Relaxed structures from a DFT study of these cases:
- bis(ethylbenzene)molybdenum adsorbed on a full inhibitor layer of butylphosphonic acid (bound by BuPO3H2 + OH* → PC4H10O3* + H2O; 3.4 per nm²) on amorphous SiO2 with 4.1 OH per nm²
- the reaction O-H* + Mo(PhEt)2 → O-Mo(PhEt)(PhEt·H)* (Mo(PhEt)2 = bis(ethylbenzene)molybdenum) at a full inhibitor layer of butylphosphonic acid (bound by BuPO3H2 + OH* → PC4H10O3* + H2O; 3.4 per nm²) on amorphous SiO2 with 4.1 OH per nm²
- the reaction [C4H10O3P]* + Mo(PhEt)2 → [C4H10O3P]Mo(PhEt)* + PhEt (Mo(PhEt)2 = bis(ethylbenzene)molybdenum) at a full inhibitor layer of butylphosphonic acid (bound by BuPO3H2 + OH* → PC4H10O3* + H2O; 3.4 per nm²) on amorphous SiO2 with 4.1 OH per nm²
- bis(ethylbenzene)molybdenum adsorbed on a full inhibitor layer of butylphosphonic acid (bound by BuPO3H2 + OH* → PC4H10O3* + H2O; 3.4 per nm²), less one molecule per cell, on amorphous SiO2 with 4.1 OH per nm²
- the reaction O-H* + Mo(PhEt)2 → O-Mo(PhEt)(PhEt·H)* (Mo(PhEt)2 = bis(ethylbenzene)molybdenum) at a full inhibitor layer of butylphosphonic acid (bound by BuPO3H2 + OH* → PC4H10O3* + H2O; 3.4 per nm²), less one molecule per cell, on amorphous SiO2 with 4.1 OH per nm²
- the reaction [C4H10O3P]* + Mo(PhEt)2 → [C4H10O3P]Mo(PhEt)* + PhEt (Mo(PhEt)2 = bis(ethylbenzene)molybdenum) at a full inhibitor layer of butylphosphonic acid (bound by BuPO3H2 + OH* → PC4H10O3* + H2O; 3.4 per nm²), less one molecule per cell, on amorphous SiO2 with 4.1 OH per nm²

They can include metastable forms and reference structures, such as a clean host or a free molecule. Learned potentials proposed many of the starting structures, and made any amorphous part.

A slab (C20H57O70P5Si29), relaxed in r2SCAN+rVV10 with the first 34 atoms held:
181
Lattice="12.0481 0 0 -0.1842 12.0409 0 0 0 30" pbc="T T F"
H 6.495 8.504 6
H 1.397 2.37 6.221
H 5.891 4.253 6.189
H 11.44 11.547 6.236
O 0.269 11.591 6.618
O 0.771 2.226 6.933
O 8.161 3.645 7.092
H 10.633 4.226 7.212
Si 6.606 3.958 7.436
Si 6.571 8.685 7.449
Si 0.771 0.764 7.654
O 7.192 10.182 7.744
H 2.94 4.14 7.884
Si 9.444 3.98 8.027
O 5.941 2.668 8.148
O 7.549 7.546 8.092
O 5.076 8.57 8.086
O 2.237 0.405 8.21
O 6.488 5.182 8.481
O 9.145 0.083 8.704
O 11.695 0.874 8.784
O 9.067 5.368 8.81
O 3.884 10.753 8.875
O 9.703 2.679 8.951
Si 7.654 6.183 8.968
Si 7.948 10.878 9.001
Si 3.326 0.06 9.346
Si 10.2 1.178 9.301
Si 4.285 9.267 9.312
O 8.806 9.659 9.647
O 2.968 8.441 9.835
O 6.863 11.426 10.101
O 5.329 9.28 10.562
O 2.308 11.819 10.685
Si 2.956 4.299 9.342
O 2.974 5.894 9.505
O 4.477 1.157 9.659
Si 5.34 2.527 9.656
O 4.321 3.726 9.985
O 1.721 3.646 10.177
O 7.326 6.477 10.516
Si 2.847 7.038 10.605
O 6.518 2.684 10.764
O 10.267 1.04 10.902
Si 9.255 9.512 11.202
O 1.407 6.839 11.345
O 10.749 10.028 11.443
O 4.137 7.045 11.609
O 11.707 3.128 11.663
Si 1.261 3.297 11.701
O 9.036 8.005 11.747
Si 7.125 11.476 11.707
O 9.024 3.139 11.78
Si 7.686 7.122 11.939
Si 4.977 8.425 11.925
Si 10.388 2.243 12.001
Si 7.547 2.502 12.001
Si 2.036 0.336 12.131
O 7.762 0.904 12.142
O 8.3 10.458 12.085
O 2.071 1.967 12.19
O 0.326 11.935 12.3
O 6.444 8.025 12.488
O 1.592 4.587 12.679
Si 11.46 10.695 12.739
O 5.937 11.045 12.731
Si 1.093 6.128 12.771
O 3.902 9.284 12.786
O 7.972 5.959 13.024
O 0.386 9.464 13.208
O 11.602 6.214 13.335
O 2.735 11.634 13.285
O 10.52 1.662 13.463
O 7.008 2.983 13.457
O 1.866 7.146 13.819
Si 3.353 10.278 13.933
O 10.452 11.253 13.863
H 3.82 7.085 14.283
Si 1.11 8.542 14.306
Si 5.914 11.325 14.339
O 6.121 0.848 14.54
Si 8.249 5.943 14.61
O 4.712 7.377 14.551
Si 10.121 0.605 14.695
Si 7.203 2.039 14.777
Si 11.127 6.669 14.834
O 9.522 6.979 14.902
O 2.304 9.459 14.89
O 4.569 10.67 14.916
O 8.631 1.338 14.974
O 7.179 10.587 15.1
O 1.463 1.873 15.199
O 8.598 4.492 15.163
O -0.091 8.013 15.277
H 2.386 2.103 15.446
O 4.967 5.007 15.386
O 6.954 6.656 15.356
H 4.269 3.601 15.561
P 5.413 6.398 15.578
H 0.729 11.12 15.745
O 11.219 1.201 15.801
H 8.908 8.545 15.81
O 4.087 2.666 15.866
O 11.517 5.5 15.888
O 9.424 11.399 15.977
H 9.019 4.441 16.079
O 6.612 2.697 16.169
P 8.201 10.585 16.286
P 0.598 1.287 16.384
H 3.006 7.345 16.544
O 8.549 9.081 16.545
C 0.982 11.656 16.663
H 2.077 11.678 16.721
P 5.247 2.236 16.873
H 5.432 8.146 17.114
O 5.163 0.807 17.216
C 5.06 7.12 17.172
P 11.101 5.241 17.423
O 9.769 4.582 17.464
C 3.552 7.121 17.466
H 7.377 0.151 17.618
O 0.656 2.104 17.63
H 10.37 7.459 17.621
H 5.5 10.398 17.649
H 0.459 9.87 17.727
H 0.375 3.467 17.824
H 3.231 6.122 17.778
C 7.494 11.155 17.803
H 5.639 6.606 17.944
C 0.39 10.953 17.889
H 4.958 4.328 17.957
O 0.246 4.49 18.039
H 0.037 7.327 17.977
H 11.369 11.178 17.97
C 11.109 6.872 18.175
H 3.452 9.152 18.153
C 5.074 3.298 18.305
H 2.998 2.691 18.448
C 6.316 10.372 18.375
C 3.154 8.16 18.512
H 6.61 9.329 18.53
H 8.345 11.183 18.492
H 2.061 8.182 18.579
H 5.994 3.248 18.894
C 3.854 2.84 19.115
H 2.167 11.074 19.082
C 1.102 11.31 19.188
H 1.224 0.348 19.348
H 4.067 1.858 19.549
H 5.619 12.029 19.533
H 3.174 4.77 19.749
C 10.78 6.916 19.67
C 5.829 10.969 19.694
H 9.88 6.324 19.866
C 3.734 7.905 19.896
H 4.825 7.951 19.894
H 10.53 7.952 19.923
H 4.873 10.505 19.952
C 3.446 3.815 20.21
H 0.6 9.481 20.246
H 3.443 6.92 20.267
H 0.783 6.99 20.306
H 1.411 3.1 20.368
H 0.076 5.394 20.398
C 0.525 10.564 20.383
H 11.516 10.804 20.524
C 11.915 6.45 20.576
H 3.376 8.648 20.613
H 7.765 11.268 20.657
C 6.807 10.778 20.847
H 4.299 4.016 20.869
C 2.267 3.289 21.019
H 7.008 9.717 21.022
H 1.048 10.82 21.306
H 2.524 2.349 21.514
H 1.957 3.999 21.788
H 6.411 11.198 21.773
C 11.598 6.686 22.046
H 11.429 7.748 22.245
H 10.694 6.149 22.342
H 0.363 6.35 22.691

A slab (C36H77MoO70P5Si29), relaxed in r2SCAN+rVV10 with the first 34 atoms held:
218
Lattice="12.0481 0 0 -0.1842 12.0409 0 0 0 32.5" pbc="T T F"
H 6.495 8.504 6
H 1.397 2.37 6.221
H 5.891 4.253 6.189
H 11.44 11.547 6.236
O 0.269 11.591 6.618
O 0.771 2.226 6.933
O 8.161 3.645 7.092
H 10.633 4.226 7.212
Si 6.606 3.958 7.436
Si 6.571 8.685 7.449
Si 0.771 0.764 7.654
O 7.192 10.182 7.744
H 2.94 4.14 7.884
Si 9.444 3.98 8.027
O 5.941 2.668 8.148
O 7.549 7.546 8.092
O 5.076 8.57 8.086
O 2.237 0.405 8.21
O 6.488 5.182 8.481
O 9.145 0.083 8.704
O 11.695 0.874 8.784
O 9.067 5.368 8.81
O 3.884 10.753 8.875
O 9.703 2.679 8.951
Si 7.654 6.183 8.968
Si 7.948 10.878 9.001
Si 3.326 0.06 9.347
Si 10.2 1.178 9.301
Si 4.285 9.267 9.312
O 8.806 9.659 9.647
O 2.968 8.441 9.835
O 6.863 11.426 10.101
O 5.329 9.28 10.562
O 2.308 11.819 10.685
Si 2.955 4.296 9.338
O 3.005 5.892 9.464
O 4.48 1.152 9.657
Si 5.338 2.523 9.656
O 4.312 3.714 9.99
O 1.712 3.673 10.186
O 7.363 6.434 10.541
Si 2.867 7.027 10.569
O 6.504 2.677 10.78
O 10.245 1.024 10.902
Si 9.228 9.494 11.212
O 1.41 6.851 11.259
O 10.716 10.04 11.444
O 4.145 7.022 11.581
O 11.68 3.102 11.652
Si 1.227 3.316 11.701
Si 7.116 11.48 11.7
O 9.011 3.138 11.767
O 9.02 7.991 11.771
Si 4.981 8.4 11.918
Si 10.361 2.228 11.998
Si 7.54 2.504 12.011
Si 7.698 7.061 11.99
Si 2.019 0.352 12.121
O 8.27 10.445 12.09
O 7.754 0.904 12.165
O 2.049 1.992 12.206
O 0.297 11.979 12.286
O 6.44 7.983 12.486
O 1.47 4.635 12.668
Si 1.01 6.195 12.675
Si 11.435 10.73 12.72
O 5.893 11.062 12.682
O 3.891 9.274 12.753
O 7.987 5.921 13.116
O 11.491 6.461 13.08
O 0.414 9.529 13.149
O 2.755 11.632 13.228
O 10.459 1.653 13.469
O 7.032 3.007 13.477
O 1.793 7.163 13.769
Si 3.345 10.279 13.891
O 10.418 11.242 13.866
H 3.684 7.003 14.281
Si 1.088 8.586 14.251
Si 5.902 11.314 14.288
O 4.59 7.328 14.427
O 6.134 0.831 14.521
Si 11.056 6.801 14.624
Si 10.077 0.593 14.701
Si 8.206 5.982 14.745
Si 7.169 2.048 14.791
O 9.482 7.098 14.843
O 2.293 9.471 14.863
O 4.566 10.656 14.882
O 7.19 10.561 14.986
O 8.626 1.422 15.057
O 11.897 8.091 15.194
O 1.654 0.885 15.293
O 6.86 6.814 15.266
O 11.595 5.501 15.416
H 2.405 1.491 15.458
H 3.967 3.629 15.598
O 8.574 4.777 15.685
P 5.345 6.7 15.667
H 8.977 8.561 15.695
O 11.266 1.095 15.762
O 3.947 2.662 15.761
O 4.827 5.35 15.974
O 9.33 11.433 15.988
O 6.463 2.736 16.115
P 8.139 10.548 16.235
O 1.16 3.861 16.283
P 0.576 0.79 16.443
O 8.575 9.067 16.438
H 1.01 10.551 16.393
H 4.993 8.874 16.549
H 1.748 6.692 16.588
P 0.181 4.956 16.744
P 5.094 2.248 16.799
H 1.054 2.982 16.872
C 5.225 7.907 17.006
H 11.425 10.77 17.014
O 5.035 0.811 17.108
C 0.398 11.149 17.069
C 1.243 6.225 17.44
H 8.155 7.097 17.428
H 6.23 7.991 17.422
H 6.165 10.983 17.395
O 0.853 1.783 17.529
H 10.099 2.32 17.689
O 11.146 4.504 17.652
C 7.217 10.994 17.696
H 3.238 7.919 17.846
H 7.627 0.009 17.877
H 4.708 4.299 17.883
Mo 8.94 4.432 17.879
H 7.138 4.453 17.859
H 2.981 0.055 17.997
H 7.619 2.074 18.024
H 2.023 5.664 17.964
H 6.098 5.797 17.976
H 11.724 7.63 17.987
H 2.941 10.363 18.049
C 4.235 7.575 18.126
C 4.843 3.277 18.236
C 8.137 6.417 18.268
H 4.161 6.49 18.255
H 2.746 2.775 18.412
C 0.623 7.25 18.388
H 1.281 8.125 18.435
C 6.994 5.533 18.528
C 0.959 11.076 18.494
H 9.976 11.387 18.503
C 2.471 11.217 18.556
C 9.672 2.499 18.684
H 7.525 9.113 18.738
C 8.237 2.446 18.834
H 5.745 3.253 18.846
H 10.103 9.639 18.768
H 10.185 6.784 18.88
H 0.653 10.125 18.939
C 3.632 2.825 19.048
C 7.402 10.171 18.983
C 9.286 6.217 19.055
H 0.5 11.862 19.1
H 4.662 9.298 19.322
C 9.897 10.598 19.254
H 3.795 1.809 19.416
C 4.65 8.212 19.446
H 6.465 10.253 19.533
H 11.597 2.201 19.608
H 5.678 7.911 19.673
C 10.53 2.255 19.795
H 3.315 4.792 19.848
H 11.86 5.798 19.753
C 0.448 6.685 19.795
C 8.529 10.611 19.904
C 9.135 5.173 20.023
C 6.749 5.322 19.99
H 10.678 10.777 19.991
C 2.965 11.323 19.991
H 4.047 11.469 20.034
H 1.424 6.33 20.141
C 7.751 2.224 20.166
C 3.359 3.761 20.22
H 6.684 2.103 20.326
H 1.208 3.526 20.263
H 8.321 11.617 20.281
H 5.745 5.413 20.383
H 2.719 8.143 20.43
H 2.681 0.134 20.492
H 10.944 8.035 20.508
H 10.017 4.859 20.575
C 3.752 7.845 20.615
H 2.719 10.43 20.572
C 7.842 5.154 20.744
H 3.759 6.767 20.797
C -0.107 7.693 20.792
H 8.523 9.943 20.773
C 2.06 3.429 20.94
H 4.201 3.729 20.92
H 0.532 8.578 20.862
C 10.022 2.086 21.053
C 8.601 2.068 21.219
H 2.07 2.401 21.313
H 0.058 0.245 21.416
H 4.08 8.338 21.532
H 1.89 4.092 21.791
H 11.868 7.258 21.79
H 8.197 1.878 22.209
C 10.919 1.86 22.242
H 11.743 2.578 22.219
C 7.87 5.084 22.239
C 11.494 0.444 22.298
H 10.511 11.74 22.324
H 6.105 3.874 22.541
H 8.591 4.312 22.531
H 8.292 6.026 22.615
H 5.806 5.608 22.673
C 6.525 4.818 22.897
H 0.072 0.306 23.182
H 10.356 2.059 23.159
H 6.626 4.757 23.981

A slab (C36H77MoO70P5Si29), relaxed in r2SCAN+rVV10 with the first 34 atoms held:
218
Lattice="12.0481 0 0 -0.1842 12.0409 0 0 0 32.5" pbc="T T F"
H 6.495 8.504 6
H 1.397 2.37 6.221
H 5.891 4.253 6.189
H 11.44 11.547 6.236
O 0.269 11.591 6.618
O 0.771 2.226 6.933
O 8.161 3.645 7.092
H 10.633 4.226 7.212
Si 6.606 3.958 7.436
Si 6.571 8.685 7.449
Si 0.771 0.764 7.654
O 7.192 10.182 7.744
H 2.94 4.14 7.884
Si 9.444 3.98 8.027
O 5.941 2.668 8.148
O 7.549 7.546 8.092
O 5.076 8.57 8.086
O 2.237 0.405 8.21
O 6.488 5.182 8.481
O 9.145 0.083 8.704
O 11.695 0.874 8.784
O 9.067 5.368 8.81
O 3.884 10.753 8.875
O 9.703 2.679 8.951
Si 7.654 6.183 8.968
Si 7.948 10.878 9.001
Si 3.326 0.06 9.347
Si 10.2 1.178 9.301
Si 4.285 9.267 9.312
O 8.806 9.659 9.647
O 2.968 8.441 9.835
O 6.863 11.426 10.101
O 5.329 9.28 10.562
O 2.308 11.819 10.685
Si 2.984 4.294 9.338
O 2.984 5.889 9.509
Si 5.348 2.517 9.647
O 4.469 1.159 9.657
O 4.347 3.73 9.991
O 1.753 3.621 10.157
O 7.331 6.477 10.514
Si 2.851 7.038 10.601
O 6.568 2.64 10.694
O 10.302 1.07 10.902
Si 9.21 9.501 11.218
O 1.406 6.832 11.341
O 10.691 10.047 11.483
O 11.725 3.191 11.619
O 4.132 7.058 11.609
Si 1.284 3.292 11.677
Si 7.117 11.52 11.717
O 9.037 3.174 11.783
O 9.043 7.985 11.766
Si 5.009 8.412 11.935
Si 10.411 2.297 11.973
Si 7.557 2.505 11.966
Si 7.707 7.074 11.953
Si 2.02 0.321 12.125
O 7.873 0.921 12.102
O 8.21 10.406 12.099
O 2.052 1.952 12.197
O 0.312 11.92 12.287
O 6.469 7.988 12.494
O 1.667 4.573 12.657
Si 1.115 6.094 12.755
Si 11.409 10.729 12.763
O 5.91 11.251 12.772
O 4.02 9.271 12.888
O 8.007 5.873 12.985
O 2.721 11.595 13.249
O 6.886 3.031 13.321
O 11.63 6.066 13.341
O 0.296 9.485 13.292
O 10.617 1.756 13.446
O 1.841 7.141 13.813
O 10.41 11.348 13.863
Si 3.392 10.305 13.958
H 3.797 6.792 14.256
Si 1.074 8.528 14.315
O 4.749 6.971 14.351
Si 5.908 11.61 14.38
O 6.274 1.1 14.629
Si 8.208 5.548 14.557
Si 10.132 0.741 14.674
Si 7.375 2.478 14.833
Si 11.164 6.466 14.852
O 2.301 9.449 14.876
O 4.56 10.869 14.925
O 8.702 1.515 14.968
O 8.262 4.046 15.044
O 9.553 6.449 14.997
O 7.145 10.749 15.136
O 1.651 1.4 15.195
O 11.895 7.897 15.242
O 6.971 6.387 15.311
H 2.538 1.744 15.456
P 5.438 6.381 15.641
H 8.839 8.726 15.59
O 11.294 1.293 15.782
H 4.13 3.545 15.755
O 4.045 2.574 15.93
O 11.756 5.379 15.932
O 4.848 5.089 16.048
H 0.266 10.874 15.967
O 9.432 11.556 15.985
O 6.559 2.793 16.316
P 8.218 10.718 16.251
P 0.656 1.116 16.374
O 8.599 9.187 16.408
H 5.531 8.603 16.454
H 3.208 8.061 16.847
C 0.622 11.432 16.837
P 5.242 2.148 16.908
C 5.301 7.635 16.908
H 1.684 11.197 16.958
O 5.242 0.7 17.193
H 8.296 6.777 17.29
H 1.25 3.33 17.437
O 1.466 4.388 17.402
P 0.185 5.234 17.425
H 8.831 4.468 17.537
O 0.898 2.013 17.554
H 1.512 7.195 17.587
H 6.076 7.43 17.647
C 3.919 7.623 17.555
H 7.492 0.194 17.716
H 3.619 6.581 17.713
H 11.854 7.545 17.679
H 10.138 2.294 17.9
H 5.639 10.488 17.857
C 7.635 11.199 17.851
H 6.588 5.074 17.986
C 0.58 6.866 18.046
H 11.568 9.997 18
C 11.866 11.05 18.087
H 10.932 11.621 18.118
H 4.672 4.09 18.19
O 11.18 4.62 18.293
C 8.277 6.43 18.311
H 7.674 2.355 18.398
C 4.946 3.061 18.435
H 6.809 9.336 18.529
C 6.522 10.391 18.489
H 8.543 11.223 18.465
C 7.282 5.459 18.721
H 4.076 9.429 18.723
C 9.769 2.437 18.91
H 2.906 2.492 18.851
H 9.933 7.645 18.932
C 3.837 8.376 18.882
H 5.9 3.087 18.963
C 8.367 2.442 19.224
Mo 9.258 4.55 19.15
C 9.186 6.924 19.241
H 2.799 8.358 19.221
C 3.889 2.41 19.323
H 4.095 1.339 19.414
H 1.501 10.653 19.364
C 0.579 11.246 19.392
H 1.073 0.252 19.475
C 0.653 6.916 19.575
H 2.585 5.969 19.684
H 11.737 2.362 19.791
H 5.785 7.897 19.754
H 6.045 11.97 19.845
H 0.907 7.941 19.869
C 6.203 10.889 19.896
C 10.676 2.326 20.012
H 11.709 6.718 19.983
C 4.722 7.788 19.976
H 1.255 4.921 20.1
C 7.162 5.131 20.085
H 4.529 6.719 20.105
C 1.632 5.942 20.218
H 5.253 10.461 20.223
H 6.354 4.493 20.425
C 7.951 2.024 20.533
C 9.242 6.342 20.523
H 11.46 9.804 20.523
H 3.772 4.135 20.608
C 11.785 10.847 20.598
H 6.898 1.83 20.708
C 3.844 3.045 20.708
H 8.243 10.999 20.662
H 10.887 11.466 20.664
H 4.542 8.276 20.936
C 7.282 10.546 20.915
C 8.173 5.476 20.982
H 7.426 9.462 20.973
H 1.734 2.795 21.053
H 4.789 2.848 21.233
H 10.01 6.644 21.226
C 10.245 2.09 21.3
C 8.849 1.879 21.544
C 2.677 2.532 21.536
H 0.288 10.956 21.534
H 2.709 1.442 21.622
C 1.842 6.254 21.692
H 2.272 7.251 21.821
H 7.016 10.902 21.913
H 0.138 1.597 22.015
H 2.513 5.535 22.166
H 0.894 6.232 22.236
C 11.228 1.922 22.423
C 8.089 5.115 22.435
H 8.527 1.574 22.534
H 2.664 2.951 22.545
H 11.76 4.016 22.599
H 7.487 4.214 22.557
H 9.089 4.884 22.81
H 6.472 6.488 22.895
H 10.877 1.121 23.083
H 8.077 7.18 23.123
C 11.435 3.195 23.244
C 7.485 6.27 23.238
H 10.511 3.498 23.74
H 0.147 3.046 24.013
H 7.444 6.025 24.301

A slab (C20H57O70P5Si29), relaxed in r2SCAN+rVV10 with the first 34 atoms held:
181
Lattice="12.0481 0 0 -0.1842 12.0409 0 0 0 30" pbc="T T F"
H 6.495 8.504 6
H 1.397 2.37 6.221
H 5.891 4.253 6.189
H 11.44 11.547 6.236
O 0.269 11.591 6.618
O 0.771 2.226 6.933
O 8.161 3.645 7.092
H 10.633 4.226 7.212
Si 6.606 3.958 7.436
Si 6.571 8.685 7.449
Si 0.771 0.764 7.654
O 7.192 10.182 7.744
H 2.94 4.14 7.884
Si 9.444 3.98 8.027
O 5.941 2.668 8.148
O 7.549 7.546 8.092
O 5.076 8.57 8.086
O 2.237 0.405 8.21
O 6.488 5.182 8.481
O 9.145 0.083 8.704
O 11.695 0.874 8.784
O 9.067 5.368 8.81
O 3.884 10.753 8.875
O 9.703 2.679 8.951
Si 7.654 6.183 8.968
Si 7.948 10.878 9.001
Si 3.326 0.06 9.346
Si 10.2 1.178 9.301
Si 4.285 9.267 9.312
O 8.806 9.659 9.647
O 2.968 8.441 9.835
O 6.863 11.426 10.101
O 5.329 9.28 10.562
O 2.308 11.819 10.685
Si 2.995 4.302 9.333
O 3.006 5.896 9.473
O 4.474 1.162 9.662
Si 5.352 2.522 9.66
O 4.362 3.742 9.988
O 1.78 3.617 10.161
O 7.301 6.473 10.511
Si 2.852 7.028 10.584
O 6.521 2.66 10.793
O 10.318 1.08 10.902
Si 9.195 9.482 11.215
O 1.412 6.815 11.298
O 10.68 10.018 11.454
O 11.717 3.24 11.567
O 4.132 7.041 11.591
Si 1.281 3.319 11.678
O 9.011 7.971 11.742
Si 7.098 11.479 11.713
O 9.041 3.152 11.796
Si 4.984 8.396 11.924
O 7.902 0.872 12.049
Si 10.449 2.32 11.951
Si 7.595 2.445 11.983
Si 7.679 7.069 11.954
Si 2.002 0.312 12.123
O 8.178 10.366 12.099
O 1.988 1.943 12.211
O 0.306 11.862 12.288
O 6.417 7.939 12.531
O 1.643 4.588 12.654
Si 1.13 6.131 12.744
Si 11.456 10.614 12.735
O 5.867 11.296 12.759
O 4.003 9.253 12.889
O 8.046 5.88 12.968
O 0.358 9.385 13.187
O 11.63 6.202 13.268
O 2.719 11.614 13.254
O 10.747 1.738 13.411
O 7.036 2.803 13.486
H 5.67 4.223 13.649
O 1.879 7.157 13.778
O 5.299 5.089 13.898
O 10.446 11.186 13.871
Si 3.341 10.286 13.953
Si 1.11 8.506 14.313
Si 5.899 11.35 14.402
Si 10.281 0.618 14.485
Si 8.513 5.58 14.482
O 9.255 4.168 14.577
O 8.722 0.954 14.706
H 4.366 7.317 14.695
Si 7.412 1.875 14.807
Si 11.229 6.561 14.815
O 6.191 0.82 14.933
O 2.256 9.495 14.882
O 7.109 10.41 14.927
O 9.611 6.735 14.952
O 4.507 10.761 14.952
O -0.079 7.949 15.279
P 5.621 5.459 15.405
O 7.196 5.742 15.445
H 9.631 3.952 15.492
C 4.788 7.03 15.66
O 11.146 0.91 15.812
O 11.815 5.38 15.751
H 8.707 8.105 15.82
H 5.537 7.777 15.935
O 7.473 2.804 16.126
O 7.942 8.492 16.284
P 7.865 10.072 16.297
O 5.215 4.425 16.376
O 9.167 10.749 16.39
H 3.072 6.025 16.499
H 3.031 7.776 16.645
C 3.687 6.903 16.721
H 0.941 11.083 16.664
O 10.231 3.839 16.94
H 11.417 10.392 17.117
P 11.404 4.738 17.166
P 11.672 0.719 17.283
H 5.209 2.946 17.287
H 5.773 9.812 17.37
C 0.132 11.12 17.402
O 0.729 1.692 17.546
H 0.657 2.978 17.64
C 6.685 10.376 17.598
H 6.441 11.442 17.574
P 7.218 2.472 17.666
O 0.617 4.088 17.722
O 5.671 2.214 17.764
H 7.377 4.822 17.867
H 10.06 6.556 17.861
H 11.776 6.949 17.93
H 9.536 1.006 18.073
O 7.977 1.278 18.11
H 5.133 6.194 18.158
C 11.039 6.177 18.18
C 4.221 6.798 18.15
H 2.459 9.822 18.173
O 10.509 0.85 18.289
C 7.592 3.988 18.54
H 4.505 7.797 18.506
H 1.102 8.765 18.513
H 8.67 3.979 18.711
H 2.998 5.133 18.784
C 0.69 10.863 18.806
C 1.626 9.662 18.868
H 7.501 8.937 18.984
C 7.24 10.002 18.973
C 3.202 6.162 19.086
H 2.25 6.7 19.058
H 8.164 10.562 19.148
H 1.238 11.747 19.145
H -0.141 10.723 19.504
H 5.737 4.134 19.638
C 11.05 5.924 19.686
C 6.811 4.132 19.847
H 10.388 5.087 19.936
H 6.981 6.273 19.941
H 5.3 9.778 19.874
H 0.007 5.616 19.989
H 3.55 6.157 20.121
C 6.243 10.294 20.087
H 6.017 11.365 20.089
H 9.609 7.447 20.165
H 11.268 8.005 20.166
H 2.866 8.612 20.322
C 2.16 9.441 20.277
H 6.999 3.267 20.493
C 10.626 7.167 20.462
C 7.186 5.411 20.588
H 2.671 10.337 20.637
H 8.266 5.416 20.771
H 1.346 9.224 20.975
C 6.77 9.863 21.448
H 6.989 8.792 21.457
H 5.361 5.585 21.747
H 7.694 10.391 21.694
C 6.442 5.561 21.907
C 10.693 6.973 21.969
H 6.049 10.063 22.242
H 10.052 6.147 22.289
H 11.712 6.74 22.288
H 6.723 6.48 22.425
H 10.371 7.869 22.502
H 6.657 4.723 22.573
